Relaxed structures from a DFT study of Zn on C's site in SiC (P63mc)

They can include metastable forms and reference structures, such as a clean host or a free molecule. Learned potentials proposed many of the starting structures, and made any amorphous part.

A periodic cell (C47Si48Zn, charge +1, net moment 3 μB), relaxed in HSE06:
96
Lattice="0 0 10.0772 9.2335 5.3309 0 0 10.6619 0" pbc="T T T"
Si 0 5.329 0.01
Si 3.089 5.339 0.014
Si 6.159 5.333 0.01
Si 1.541 7.982 0.013
Si 4.606 8.001 0.014
Si 3.076 10.662 0.01
Si 6.145 10.671 0.013
Si 4.629 13.333 0.014
Si 7.693 13.316 0.014
C 1.576 2.686 1.838
C 7.657 8.018 1.839
C 0 10.618 1.839
C 4.624 2.67 1.898
C 0 5.324 1.903
C 3.085 5.334 1.898
C 6.162 5.335 1.903
C 1.538 7.987 1.897
C 4.609 8.001 1.898
C 3.072 10.665 1.903
C 6.147 10.666 1.897
C 7.695 13.318 1.898
Si 9.232 7.107 2.191
Si 1.548 4.448 2.517
Si 4.62 4.445 2.528
Si 3.076 7.107 2.526
Si 6.143 7.113 2.518
Si 1.539 9.76 2.518
Si 4.611 9.775 2.529
Si 7.683 9.78 2.518
Si 3.087 12.443 2.517
Si 6.154 12.438 2.526
Si 9.232 12.433 2.528
Si 7.693 15.091 2.518
Zn -0.001 1.777 4.415
C 4.625 4.447 4.423
C 1.573 4.497 4.418
C 0 7.098 4.424
C 3.077 7.11 4.417
C 6.092 7.112 4.418
C 1.57 9.717 4.418
C 4.608 9.778 4.424
C 7.661 9.828 4.418
C 3.142 12.44 4.417
C 6.157 12.437 4.417
C 7.666 15.047 4.419
Si 0 5.331 5.051
Si 6.157 5.332 5.052
Si 3.112 5.363 5.051
Si 1.549 7.951 5.052
Si 4.572 8.011 5.051
Si 3.078 10.662 5.051
Si 6.121 10.693 5.051
Si 4.661 13.341 5.051
Si 7.685 13.281 5.051
Si 1.802 2.817 5.16
Si 7.433 8.149 5.16
Si 0.002 10.358 5.16
C 4.629 2.671 6.936
C 0 5.329 6.933
C 3.089 5.338 6.936
C 6.157 5.332 6.933
C 1.54 7.983 6.937
C 4.606 8.003 6.936
C 3.077 10.662 6.933
C 6.145 10.669 6.937
C 7.695 13.314 6.936
C 1.573 2.685 6.994
C 7.661 8.016 6.996
C 0.001 10.623 6.996
Si 0.002 3.567 7.569
Si 3.12 3.578 7.597
Si 1.545 6.211 7.573
Si 4.622 6.229 7.573
Si 7.685 6.213 7.568
Si 0.001 8.837 7.597
Si 3.069 8.884 7.574
Si 6.115 8.909 7.597
Si 1.551 11.544 7.569
Si 7.69 11.542 7.574
Si 4.613 11.559 7.573
Si 6.167 14.215 7.573
C 0.001 3.556 9.454
C 3.109 3.571 9.466
C 1.544 6.209 9.465
C 4.624 6.227 9.465
C 7.696 6.22 9.454
C 0.002 8.85 9.466
C 3.07 8.886 9.465
C 6.127 8.903 9.466
C 1.542 11.549 9.454
C 7.692 11.543 9.465
C 4.611 11.559 9.465
C 6.167 14.219 9.465
Si 1.564 2.68 10.034
Si 7.669 8.012 10.035
Si 0.001 10.632 10.035

A periodic cell (C47Si48Zn, net moment 2 μB), relaxed in HSE06:
96
Lattice="0 0 10.0772 9.2335 5.3309 0 0 10.6619 0" pbc="T T T"
Si 4.63 2.673 0.003
Si 0.002 5.324 0.001
Si 3.092 5.337 0.003
Si 6.164 5.334 0.004
Si 1.54 7.982 0.007
Si 4.607 8.005 0.007
Si 3.072 10.665 0.002
Si 6.144 10.669 0.007
Si 7.697 13.313 0.007
C 1.601 2.701 1.784
C 7.65 8.026 1.794
C 0.003 10.608 1.796
C 0.002 5.322 1.894
C 3.089 5.338 1.888
C 6.166 5.336 1.896
C 1.542 7.987 1.891
C 4.612 8.002 1.891
C 3.071 10.666 1.894
C 6.15 10.667 1.891
C 4.628 13.332 1.888
C 7.697 13.319 1.891
Si 0.017 1.788 2.202
Si 3.077 1.79 2.502
Si 1.551 4.435 2.502
Si 4.624 4.446 2.518
Si 0.001 7.1 2.519
Si 3.08 7.109 2.518
Si 6.162 7.121 2.508
Si 1.525 9.771 2.509
Si 4.61 9.778 2.519
Si 7.687 9.763 2.508
Si 6.157 12.438 2.518
Si 7.71 15.102 2.508
Zn 9.219 7.098 4.34
C 4.625 4.447 4.413
C 1.568 4.481 4.407
C 3.077 7.11 4.409
C 6.103 7.113 4.412
C 1.558 9.726 4.413
C 4.606 9.778 4.414
C 7.664 9.811 4.412
C 3.128 12.442 4.407
C 6.157 12.435 4.409
C 9.232 12.426 4.414
C 7.674 15.056 4.413
Si 6.162 5.334 5.037
Si 3.105 5.355 5.036
Si 1.544 7.96 5.038
Si 4.582 8.008 5.038
Si 3.07 10.664 5.036
Si 6.128 10.683 5.038
Si 9.232 10.652 5.036
Si 4.652 13.337 5.036
Si 7.687 13.29 5.037
Si 1.753 2.788 5.153
Si 7.479 8.115 5.176
Si 9.23 15.746 5.177
C 0 5.327 6.922
C 3.089 5.338 6.922
C 6.158 5.331 6.923
C 1.539 7.981 6.926
C 4.604 8.002 6.925
C 3.075 10.662 6.921
C 6.143 10.668 6.925
C 4.629 13.332 6.922
C 7.694 13.312 6.925
C 1.577 2.686 6.994
C 7.649 8.021 7.015
C -0.001 10.607 7.015
Si 0 3.563 7.562
Si 3.121 3.578 7.58
Si 1.546 6.21 7.56
Si 4.622 6.228 7.561
Si 7.687 6.214 7.567
Si 0.001 8.833 7.592
Si 3.068 8.883 7.561
Si 6.114 8.909 7.591
Si 1.547 11.543 7.563
Si 7.689 11.54 7.561
Si 4.612 11.559 7.56
Si 6.167 14.214 7.561
C 0.004 3.558 9.441
C 3.122 3.578 9.441
C 7.693 6.218 9.445
C 1.545 11.55 9.441
C 1.546 6.209 9.455
C 4.627 6.23 9.455
C 0.002 8.837 9.452
C 3.068 8.887 9.455
C 6.117 8.91 9.451
C 7.692 11.539 9.455
C 4.611 11.56 9.454
C 6.17 14.218 9.455
Si 1.574 2.685 10.018
Si 7.666 8.014 10.024
Si 0.002 10.627 10.025

A periodic cell (C47Si48Zn, charge -1, net moment 1 μB), relaxed in HSE06:
96
Lattice="0 0 10.0772 9.2335 5.3309 0 0 10.6619 0" pbc="T T T"
Si 4.632 2.675 0.007
Si 0.003 5.32 0.003
Si 3.096 5.338 0.007
Si 6.166 5.335 0.004
Si 1.539 7.983 0.006
Si 4.608 8.006 0.005
Si 3.07 10.668 0.002
Si 6.145 10.666 0.006
Si 7.7 13.312 0.005
C 1.592 2.695 1.792
C 7.648 8.02 1.797
C 9.231 15.935 1.793
C 0.001 5.319 1.894
C 3.089 5.34 1.889
C 6.164 5.334 1.894
C 1.539 7.987 1.891
C 4.609 8.002 1.888
C 3.068 10.667 1.893
C 6.149 10.663 1.891
C 4.631 13.331 1.89
C 7.695 13.314 1.887
Si 0.005 1.774 2.245
Si 3.075 1.793 2.515
Si 1.552 4.433 2.516
Si 4.623 4.445 2.522
Si 3.078 7.111 2.524
Si 6.158 7.119 2.513
Si 1.518 9.774 2.513
Si 4.606 9.777 2.521
Si 7.687 9.753 2.513
Si 6.158 12.434 2.524
Si 9.232 12.427 2.522
Si 7.705 15.097 2.513
Zn 0.042 1.792 4.376
C 4.623 4.447 4.414
C 1.596 4.527 4.409
C 3.074 7.128 4.412
C 6.069 7.109 4.41
C 1.534 9.741 4.413
C 4.599 9.78 4.414
C 7.666 9.786 4.414
C 6.162 12.419 4.412
C 9.23 12.421 4.414
C 3.164 12.45 4.409
C 7.644 15.015 4.408
Si 0.007 5.309 5.029
Si 6.158 5.33 5.029
Si 3.106 5.37 5.035
Si 1.534 7.973 5.035
Si 4.575 8.014 5.036
Si 3.057 10.68 5.029
Si 6.131 10.668 5.035
Si 4.657 13.332 5.034
Si 7.683 13.277 5.035
Si 1.743 2.799 5.138
Si 9.168 15.785 5.144
Si 7.495 8.051 5.15
C 0.003 5.324 6.92
C 3.095 5.345 6.925
C 6.159 5.331 6.92
C 1.54 7.983 6.924
C 4.606 8.006 6.927
C 3.074 10.666 6.919
C 6.146 10.666 6.925
C 4.637 13.334 6.925
C 7.697 13.31 6.926
C 1.601 2.702 7.016
C 7.651 8.016 7.006
C 9.229 15.94 7.005
Si 1.543 0.895 7.551
Si 0.01 3.554 7.553
Si 3.124 3.579 7.584
Si 1.548 6.21 7.557
Si 4.625 6.231 7.559
Si 7.692 6.215 7.561
Si 0.003 8.842 7.583
Si 3.067 8.888 7.557
Si 6.122 8.906 7.584
Si 7.693 11.537 7.558
Si 4.613 11.561 7.556
Si 6.171 14.214 7.559
C 0.004 3.557 9.44
C 7.693 6.217 9.443
C 0.004 8.838 9.447
C 6.12 8.909 9.448
C 1.543 11.55 9.438
C 3.13 3.583 9.451
C 1.547 6.209 9.454
C 4.63 6.232 9.454
C 3.068 8.888 9.454
C 7.694 11.538 9.454
C 4.612 11.56 9.454
C 6.174 14.218 9.454
Si 1.575 2.685 10.025
Si 7.67 8.011 10.028
Si 0.002 10.629 10.027

A periodic cell (C47Si48Zn, charge -2), relaxed in HSE06:
96
Lattice="0 0 10.0772 9.2335 5.3309 0 0 10.6619 0" pbc="T T T"
Si 4.629 2.678 0.008
Si 0.001 5.317 0.003
Si 3.095 5.335 0.009
Si 6.169 5.337 0.003
Si 1.537 7.979 0.007
Si 4.606 8.008 0.007
Si 3.066 10.669 0.002
Si 6.139 10.667 0.006
Si 7.7 13.311 0.007
C 1.584 2.691 1.801
C 7.647 8.023 1.796
C 0.001 10.606 1.797
C 4.627 2.671 1.889
C 3.087 5.336 1.89
C 6.167 5.337 1.894
C 1.54 7.982 1.889
C 4.606 8.002 1.889
C 9.232 10.649 1.892
C 3.067 10.667 1.891
C 6.145 10.669 1.888
C 7.694 13.314 1.889
Si 9.229 7.105 2.294
Si 3.07 1.791 2.521
Si 1.548 4.428 2.522
Si 4.626 4.447 2.524
Si -0.001 7.095 2.524
Si 3.078 7.106 2.531
Si 6.16 7.124 2.521
Si 1.522 9.767 2.521
Si 4.606 9.779 2.524
Si 7.681 9.76 2.521
Si 6.154 12.439 2.531
Si 7.712 15.099 2.521
Zn 0 1.777 4.418
C 1.596 4.516 4.41
C 4.634 4.452 4.415
C 0.001 7.087 4.415
C 3.081 7.105 4.415
C 6.064 7.125 4.41
C 1.578 9.677 4.41
C 4.6 9.783 4.414
C 7.63 9.853 4.41
C 6.157 12.442 4.415
C 3.173 12.45 4.41
C 7.665 15.017 4.41
Si 6.183 5.346 5.021
Si 3.11 5.357 5.033
Si 1.549 7.949 5.032
Si 4.58 8.012 5.032
Si 9.232 10.635 5.022
Si 3.056 10.673 5.021
Si 6.121 10.692 5.032
Si 4.657 13.342 5.033
Si 7.69 13.287 5.032
Si 1.718 2.766 5.119
Si 7.522 8.104 5.117
Si 0.009 10.457 5.116
C 4.635 2.676 6.926
C 0.001 5.322 6.917
C 3.097 5.34 6.926
C 6.164 5.334 6.917
C 1.541 7.974 6.926
C 4.602 8.006 6.927
C 3.071 10.666 6.917
C 6.138 10.673 6.926
C 7.697 13.307 6.927
C 1.595 2.697 7.01
C 7.64 8.029 7.008
C 0.002 10.597 7.008
Si 1.535 0.892 7.545
Si 0.001 3.547 7.545
Si 7.703 6.223 7.543
Si 3.115 3.574 7.579
Si 1.547 6.204 7.554
Si 4.628 6.232 7.555
Si 0.004 8.843 7.579
Si 3.065 8.887 7.555
Si 6.122 8.907 7.579
Si 7.69 11.536 7.555
Si 4.608 11.563 7.554
Si 6.173 14.217 7.554
C 0.002 3.556 9.439
C 7.695 6.218 9.437
C 0.003 8.832 9.45
C 6.112 8.912 9.45
C 1.542 11.55 9.439
C 3.124 3.58 9.451
C 1.547 6.204 9.453
C 4.629 6.232 9.454
C 3.065 8.888 9.453
C 7.691 11.536 9.453
C 4.608 11.564 9.453
C 6.173 14.218 9.454
Si 1.567 2.681 10.034
Si 7.668 8.012 10.03
Si 0.001 10.629 10.032

A periodic cell (C47Si48Zn), relaxed in HSE06:
96
Lattice="0 0 10.0772 9.2335 5.3309 0 0 10.6619 0" pbc="T T T"
Si 0.004 5.324 0.015
Si 3.097 5.34 0.014
Si 6.161 5.332 0.016
Si 1.542 7.983 0.014
Si 4.612 8.003 0.021
Si 3.072 10.667 0.009
Si 6.15 10.665 0.022
Si 4.634 13.334 0.017
Si 7.699 13.31 0.009
C 1.605 2.697 1.792
C 7.675 8.001 1.833
C 9.232 15.913 1.784
C 0.004 5.319 1.906
C 3.093 5.341 1.897
C 6.163 5.332 1.906
C 1.543 7.986 1.903
C 4.622 7.999 1.904
C 3.07 10.665 1.903
C 6.159 10.652 1.908
C 4.635 13.327 1.903
C 7.697 13.307 1.893
Si 0.049 1.736 2.215
Si 3.079 1.793 2.518
Si 1.557 4.442 2.515
Si 4.622 4.443 2.529
Si 0 7.097 2.529
Si 3.086 7.114 2.53
Si 6.171 7.112 2.526
Si 7.702 9.743 2.524
Si 1.518 9.772 2.511
Si 4.61 9.775 2.53
Si 6.16 12.424 2.529
Si 7.697 15.085 2.508
Zn 0.068 1.789 4.352
C 3.113 1.802 4.419
C 4.609 4.45 4.423
C 1.601 4.569 4.411
C 6.114 7.106 4.432
C 3.083 7.158 4.42
C 7.7 9.74 4.433
C 1.491 9.797 4.419
C 4.591 9.785 4.426
C 6.146 12.396 4.42
C 9.221 12.431 4.423
C 7.605 14.994 4.407
Si 0.012 5.326 5.047
Si 6.138 5.319 5.047
Si 3.109 5.398 5.048
Si 1.522 7.995 5.046
Si 3.046 10.692 5.045
Si 4.637 13.331 5.046
Si 7.664 13.261 5.048
Si 4.586 8.025 5.054
Si 6.129 10.65 5.054
Si 9.083 15.761 5.146
Si 1.726 2.88 5.152
Si 7.499 8.047 5.233
C 0.002 5.329 6.933
C 6.154 5.33 6.934
C 3.093 5.351 6.935
C 1.539 7.991 6.93
C 4.611 8.009 6.942
C 3.071 10.668 6.929
C 6.147 10.661 6.94
C 4.632 13.332 6.932
C 7.69 13.309 6.933
C 1.591 2.709 7.015
C 7.656 8.014 7.047
C 9.216 15.955 6.993
Si 1.543 0.898 7.554
Si 0.013 3.565 7.581
Si 3.125 3.584 7.592
Si 1.547 6.216 7.569
Si 4.622 6.234 7.575
Si 7.681 6.208 7.589
Si -0.001 8.841 7.584
Si 3.068 8.891 7.57
Si 6.118 8.909 7.616
Si 7.692 11.539 7.573
Si 4.612 11.56 7.569
Si 6.165 14.212 7.571
C 0.004 8.836 9.445
C 1.541 11.55 9.44
C 0.008 3.559 9.459
C 3.132 3.582 9.455
C 1.548 6.21 9.465
C 4.631 6.232 9.466
C 7.692 6.212 9.461
C 3.072 8.887 9.466
C 6.129 8.903 9.476
C 7.694 11.536 9.465
C 4.616 11.557 9.466
C 6.173 14.216 9.465
Si 1.582 2.687 10.026
Si 7.681 8.004 10.048
Si 0.002 10.619 10.022

A periodic cell (C47Si48Zn, charge +2), relaxed in HSE06:
96
Lattice="0 0 10.0772 9.2335 5.3309 0 0 10.6619 0" pbc="T T T"
Si 0.004 5.332 0.006
Si 6.156 5.331 0.018
Si 1.548 7.989 0.026
Si 4.609 8.001 0.022
Si 3.08 10.665 0.006
Si 6.154 10.673 0.025
Si 7.695 13.318 0.023
C 1.652 2.732 1.768
C 0.007 5.331 1.902
C 6.168 5.338 1.91
C 3.104 5.352 1.883
C 1.547 8.003 1.912
C 4.629 8.007 1.905
C 7.701 8.011 1.869
C 0.015 10.662 1.873
C 3.081 10.669 1.901
C 6.165 10.665 1.911
C 4.648 13.34 1.883
C 7.709 13.332 1.906
Si 0.116 1.848 2.156
Si 4.628 4.449 2.52
Si 7.699 4.446 2.523
Si 1.571 4.473 2.483
Si 0.007 7.109 2.529
Si 3.089 7.124 2.521
Si 6.161 7.111 2.521
Si 1.54 9.783 2.526
Si 4.621 9.779 2.529
Si 7.702 9.77 2.525
Si 6.173 12.44 2.521
Si 3.119 12.452 2.482
Zn 9.179 7.069 4.343
C 4.608 4.438 4.418
C 1.566 4.5 4.389
C 3.057 7.135 4.415
C 6.076 7.088 4.425
C 7.7 9.729 4.434
C 1.504 9.799 4.435
C 4.596 9.771 4.426
C 3.138 12.433 4.388
C 6.164 12.404 4.415
C 9.221 12.422 4.427
C 7.636 15.04 4.427
Si 3.103 5.377 5.042
Si 4.667 13.326 5.042
Si 1.828 2.834 5.067
Si 0.001 5.321 5.059
Si 6.127 5.313 5.061
Si 1.515 7.975 5.064
Si 4.557 8.011 5.061
Si 3.069 10.667 5.058
Si 6.124 10.653 5.063
Si 7.676 13.266 5.061
Si 7.38 8.072 5.245
Si 9.14 15.681 5.248
C 1.519 2.654 6.893
C 3.078 5.34 6.919
C 6.147 5.325 6.94
C 1.528 7.989 6.944
C 4.599 8 6.944
C 3.073 10.659 6.934
C 6.145 10.655 6.944
C 9.23 10.658 6.934
C 4.625 13.322 6.919
C 7.689 13.309 6.945
C 7.641 8.002 7.041
C 9.213 15.94 7.045
Si 3.115 3.575 7.543
Si 1.539 6.213 7.573
Si 4.614 6.224 7.576
Si 7.666 6.201 7.607
Si 3.064 8.882 7.58
Si 6.102 8.906 7.628
Si 9.22 8.898 7.56
Si 1.543 11.531 7.56
Si 7.685 11.538 7.58
Si 4.612 11.552 7.573
Si 6.159 14.21 7.577
Si 9.226 14.156 7.63
C 1.546 0.897 9.444
C 0.011 3.556 9.443
C 3.117 3.576 9.409
C 1.545 6.217 9.464
C 4.628 6.231 9.464
C 7.692 6.218 9.478
C 0.005 8.856 9.493
C 3.074 8.889 9.47
C 6.134 8.903 9.491
C 7.696 11.545 9.47
C 4.618 11.556 9.464
C 6.171 14.22 9.464
Si 1.591 2.696 9.993
Si 7.683 8.007 10.046
Si 0.003 10.647 10.047
Si 3.093 5.344 10.072
Si 4.635 13.334 10.072

A periodic cell (C47Si48Zn, charge +1, net moment 1 μB), relaxed in HSE06:
96
Lattice="0 0 10.0772 9.2335 5.3309 0 0 10.6619 0" pbc="T T T"
Si 0.005 5.322 0.006
Si 3.095 5.338 0.005
Si 6.16 5.327 0.014
Si 1.544 7.983 0.018
Si 4.609 8 0.014
Si 3.077 10.662 0.007
Si 6.151 10.664 0.017
Si 4.636 13.33 0.005
Si 7.698 13.31 0.015
C 1.623 2.71 1.776
C 7.666 8.013 1.817
C 0.003 10.622 1.819
C 0.005 5.32 1.901
C 3.096 5.343 1.891
C 6.165 5.331 1.904
C 1.542 7.995 1.906
C 4.62 8 1.898
C 3.075 10.665 1.901
C 6.16 10.657 1.905
C 4.639 13.329 1.892
C 7.703 13.319 1.899
Si 0.054 1.807 2.179
Si 3.095 1.789 2.497
Si 1.563 4.446 2.498
Si 4.625 4.442 2.522
Si 0.003 7.098 2.525
Si 3.083 7.116 2.521
Si 6.161 7.11 2.51
Si 7.698 9.749 2.512
Si 1.523 9.782 2.513
Si 4.614 9.774 2.524
Si 6.167 12.43 2.521
Si 7.703 15.099 2.512
Zn 0.034 1.767 4.33
C 4.613 4.436 4.418
C 1.58 4.501 4.403
C 3.063 7.137 4.414
C 6.084 7.087 4.418
C 7.709 9.713 4.425
C 1.498 9.808 4.426
C 4.599 9.77 4.421
C 3.146 12.439 4.403
C 6.17 12.398 4.414
C 9.226 12.418 4.422
C 7.64 15.034 4.419
Si 0.01 5.31 5.05
Si 3.103 5.372 5.043
Si 4.664 13.321 5.043
Si 1.806 2.822 5.134
Si 6.134 5.311 5.051
Si 1.517 7.981 5.053
Si 4.567 8.009 5.051
Si 6.134 10.643 5.052
Si 3.067 10.674 5.05
Si 7.681 13.266 5.052
Si 7.431 8.034 5.218
Si 9.13 15.726 5.226
C 0.002 5.322 6.93
C 3.088 5.339 6.925
C 6.153 5.323 6.933
C 1.536 7.986 6.934
C 4.606 7.998 6.935
C 3.076 10.659 6.93
C 6.15 10.654 6.933
C 4.633 13.323 6.925
C 7.694 13.306 6.936
C 1.572 2.679 6.975
C 7.656 7.999 7.026
C 9.221 15.942 7.034
Si 0.005 3.561 7.568
Si 3.125 3.575 7.575
Si 1.546 6.209 7.569
Si 4.62 6.223 7.572
Si 7.674 6.2 7.598
Si -0.001 8.825 7.612
Si 3.069 8.881 7.572
Si 6.112 8.903 7.607
Si 1.551 11.542 7.567
Si 7.692 11.534 7.573
Si 4.616 11.552 7.568
Si 6.166 14.206 7.573
C 0.008 3.552 9.445
C 3.128 3.577 9.436
C 1.546 11.55 9.445
C 1.548 6.21 9.462
C 4.63 6.227 9.462
C 7.691 6.212 9.465
C 0.005 8.841 9.469
C 3.072 8.884 9.464
C 6.127 8.902 9.465
C 7.696 11.537 9.464
C 4.617 11.553 9.462
C 6.174 14.214 9.462
Si 1.587 2.688 10.01
Si 7.673 8.006 10.033
Si 0.003 10.63 10.034

A periodic cell (C47Si48Zn, charge +4), relaxed in DD-RSH-CAM:
96
Lattice="0 0 10.0772 9.2335 5.3309 0 0 10.6619 0" pbc="T T T"
Si 6.14 5.322 0.002
Si 0 5.35 0.002
Si 3.095 10.652 0.001
C 1.547 2.67 1.909
C 4.619 2.668 1.877
C 0 5.335 1.888
C 3.081 5.332 1.877
C 6.151 5.328 1.889
C 1.537 7.994 1.876
C 4.615 7.999 1.877
C 7.686 8 1.909
C 3.082 10.659 1.888
C 6.153 10.661 1.876
C 7.696 13.324 1.877
C 9.232 15.983 1.909
Si 9.232 7.107 2.288
Si 4.611 4.439 2.506
Si 1.543 4.469 2.49
Si 3.076 7.109 2.493
Si 6.128 7.098 2.491
Si 1.558 9.755 2.49
Si 4.62 9.77 2.507
Si 7.688 9.8 2.49
Si 3.103 12.429 2.49
Si 6.155 12.437 2.493
Si 9.232 12.444 2.507
Si 7.672 15.085 2.491
C 4.619 4.444 4.408
C 1.552 4.497 4.388
C 3.076 7.113 4.391
C 6.101 7.091 4.39
C 1.581 9.737 4.388
C 4.614 9.774 4.409
C 7.684 9.828 4.388
C 3.131 12.423 4.387
C 6.157 12.434 4.391
C 9.232 12.436 4.409
C 7.653 15.064 4.39
Si 0.001 5.347 5.048
Si 6.143 5.323 5.05
Si 3.118 5.372 5.039
Si 1.552 7.942 5.041
Si 4.559 8.011 5.038
Si 3.092 10.654 5.047
Si 6.115 10.701 5.04
Si 4.672 13.341 5.039
Si 7.679 13.27 5.038
Si 1.905 2.877 5.071
Si 7.335 8.204 5.066
Si 0 10.246 5.067
Zn 0.002 1.778 5.721
C 0 0.006 6.921
C 1.536 2.663 6.921
C 0.001 5.348 6.923
C 3.078 5.335 6.919
C 6.141 5.322 6.924
C 1.541 7.996 6.92
C 4.615 7.994 6.919
C 7.7 7.993 6.922
C 3.094 10.653 6.922
C 6.157 10.664 6.92
C 4.62 13.325 6.919
C 7.691 13.326 6.919
Si 0.001 3.631 7.607
Si 3.129 3.583 7.577
Si 1.546 6.225 7.567
Si 4.611 6.223 7.567
Si 7.629 6.181 7.608
Si 0 8.831 7.576
Si 3.08 8.877 7.567
Si 6.111 8.911 7.576
Si 1.607 11.512 7.607
Si 4.625 11.553 7.567
Si 7.69 11.555 7.567
Si 6.156 14.208 7.567
C 6.157 3.554 9.45
C 1.54 6.22 9.449
C 4.619 6.22 9.45
C 3.079 8.886 9.449
C 4.618 11.551 9.449
C 7.696 11.55 9.449
C 0.002 3.558 9.466
C 3.079 3.554 9.454
C 7.693 6.218 9.466
C 0 8.886 9.452
C 6.157 8.884 9.452
C 1.543 11.549 9.466
Si 1.547 2.67 10.056
Si 3.078 5.34 10.071
Si 1.546 7.992 10.07
Si 4.61 7.993 10.071
Si 7.687 8.001 10.056
Si 0 10.652 10.056
Si 6.156 10.67 10.07
Si 4.625 13.323 10.071
Si 7.687 13.323 10.071

A periodic cell (C47Si48Zn, charge +3, net moment 1 μB), relaxed in DD-RSH-CAM:
96
Lattice="0 0 10.0772 9.2335 5.3309 0 0 10.6619 0" pbc="T T T"
Si 3.088 5.343 0.001
Si 6.155 5.33 0.001
Si 1.546 7.984 0.005
Si 4.605 7.999 0.005
Si 6.149 10.673 0.005
Si 4.632 13.329 0.001
Si 7.691 13.315 0.006
C 1.594 2.697 1.808
C 7.659 8.02 1.822
C 0.004 10.619 1.823
C 4.626 2.67 1.889
C 0.002 5.327 1.894
C 3.087 5.336 1.889
C 6.162 5.334 1.897
C 1.541 7.992 1.892
C 4.616 8.001 1.892
C 3.076 10.664 1.894
C 6.154 10.664 1.891
C 7.698 13.324 1.893
Si 0.017 1.788 2.059
Si 4.621 4.444 2.511
Si 1.549 4.45 2.487
Si 0.001 7.105 2.513
Si 3.08 7.111 2.505
Si 6.15 7.111 2.493
Si 1.541 9.766 2.492
Si 4.616 9.775 2.512
Si 7.69 9.778 2.492
Si 3.09 12.442 2.486
Si 6.158 12.438 2.505
Si 7.695 15.097 2.494
Zn 9.194 7.081 4.287
C 4.624 4.446 4.411
C 1.54 4.453 4.4
C 3.077 7.114 4.401
C 6.144 7.103 4.407
C 1.55 9.769 4.405
C 4.609 9.775 4.412
C 7.696 9.783 4.405
C 3.087 12.432 4.399
C 6.159 12.432 4.401
C 9.232 12.43 4.413
C 7.685 15.094 4.408
Si 3.113 5.359 5.045
Si 1.543 7.951 5.049
Si 4.571 8.013 5.047
Si 6.118 10.688 5.049
Si 4.658 13.342 5.045
Si 7.687 13.278 5.047
Si 0.001 5.337 5.056
Si 6.149 5.326 5.058
Si 3.084 10.657 5.055
Si 1.862 2.851 5.201
Si 7.364 8.186 5.224
Si 0 10.279 5.226
C 0.001 5.334 6.927
C 3.083 5.335 6.921
C 6.152 5.328 6.928
C 1.54 7.989 6.926
C 4.61 7.998 6.925
C 3.081 10.659 6.926
C 6.151 10.665 6.926
C 4.624 13.327 6.921
C 7.693 13.319 6.925
C 1.549 2.67 6.974
C 7.673 8.007 6.997
C -0.001 10.635 6.999
Si 3.133 3.584 7.59
Si 1.545 6.215 7.569
Si 4.619 6.226 7.569
Si 7.67 6.204 7.577
Si 0.001 8.822 7.603
Si 3.073 8.882 7.57
Si 6.104 8.914 7.601
Si 9.232 8.913 7.571
Si 1.564 11.533 7.572
Si 7.691 11.545 7.57
Si 4.617 11.555 7.569
Si 6.163 14.212 7.569
C 0.004 3.558 9.444
C 3.112 3.573 9.447
C 7.694 6.218 9.448
C 1.545 11.55 9.444
C 1.545 6.213 9.456
C 4.624 6.227 9.457
C 0.002 8.848 9.459
C 3.073 8.886 9.457
C 6.126 8.904 9.457
C 7.694 11.544 9.457
C 4.615 11.557 9.456
C 6.167 14.217 9.457
Si 1.574 2.685 10.004
Si 7.667 8.014 10.01
Si 0.002 10.629 10.011
Si 0.002 5.334 10.076
Si 3.082 10.661 10.076

A periodic cell (C47Si48Zn, charge +2, net moment 2 μB), relaxed in DD-RSH-CAM:
96
Lattice="0 0 10.0772 9.2335 5.3309 0 0 10.6619 0" pbc="T T T"
Si 0.002 5.331 -0.001
Si 3.091 5.343 0.005
Si 6.156 5.33 0.001
Si 1.544 7.985 0.005
Si 4.606 8 0.002
Si 6.149 10.671 0.003
Si 4.634 13.331 0.005
Si 7.693 13.314 0.003
C 1.581 2.691 1.823
C 7.652 8.016 1.819
C 9.228 15.946 1.821
C 0.001 5.325 1.894
C 3.086 5.338 1.889
C 6.158 5.332 1.894
C 1.538 7.993 1.892
C 4.612 8.001 1.887
C 3.072 10.665 1.894
C 6.152 10.661 1.89
C 4.626 13.33 1.89
C 7.696 13.318 1.888
Si 9.23 7.108 2.111
Si 4.617 4.443 2.516
Si 1.55 4.453 2.502
Si 3.078 7.113 2.51
Si 6.143 7.108 2.497
Si 1.533 9.77 2.497
Si 4.612 9.774 2.515
Si 7.689 9.771 2.495
Si 3.09 12.444 2.501
Si 6.158 12.434 2.51
Si 9.232 12.434 2.516
Si 7.687 15.09 2.499
Zn 0.074 1.789 4.345
C 4.617 4.444 4.413
C 1.575 4.507 4.405
C 3.074 7.134 4.403
C 6.103 7.095 4.405
C 1.526 9.787 4.406
C 4.604 9.776 4.413
C 7.704 9.756 4.406
C 3.135 12.441 4.405
C 6.165 12.414 4.403
C 9.229 12.428 4.413
C 7.647 15.046 4.405
Si 0.011 5.329 5.049
Si 6.139 5.317 5.048
Si 3.109 5.375 5.042
Si 1.532 7.968 5.045
Si 4.567 8.016 5.043
Si 3.076 10.673 5.049
Si 6.124 10.671 5.045
Si 4.662 13.332 5.042
Si 7.681 13.268 5.043
Si 1.844 2.856 5.18
Si 7.392 8.116 5.187
Si 9.171 15.664 5.19
C 0.003 5.331 6.925
C 3.09 5.341 6.925
C 6.154 5.328 6.925
C 1.54 7.99 6.925
C 4.611 8.002 6.924
C 3.079 10.663 6.925
C 6.152 10.663 6.924
C 4.631 13.33 6.925
C 7.696 13.316 6.925
C 1.579 2.689 6.996
C 7.678 8 6.983
C 9.228 15.965 6.991
Si 0.011 3.573 7.564
Si 3.13 3.583 7.594
Si 1.548 6.215 7.565
Si 4.621 6.228 7.566
Si 7.675 6.204 7.573
Si 0.002 8.831 7.593
Si 3.072 8.886 7.565
Si 6.114 8.91 7.589
Si 1.559 11.547 7.563
Si 7.694 11.543 7.566
Si 4.617 11.558 7.565
Si 6.166 14.211 7.566
C 0.003 3.556 9.444
C 7.693 6.218 9.447
C 1.542 11.55 9.444
C 3.117 3.576 9.458
C 1.545 6.213 9.456
C 4.626 6.228 9.455
C 0.003 8.849 9.454
C 3.072 8.887 9.455
C 6.129 8.903 9.45
C 7.694 11.542 9.455
C 4.615 11.557 9.456
C 6.169 14.217 9.455
Si 1.572 2.684 10.016
Si 7.667 8.011 10.014
Si -0.001 10.628 10.016
Si 3.079 10.662 10.076
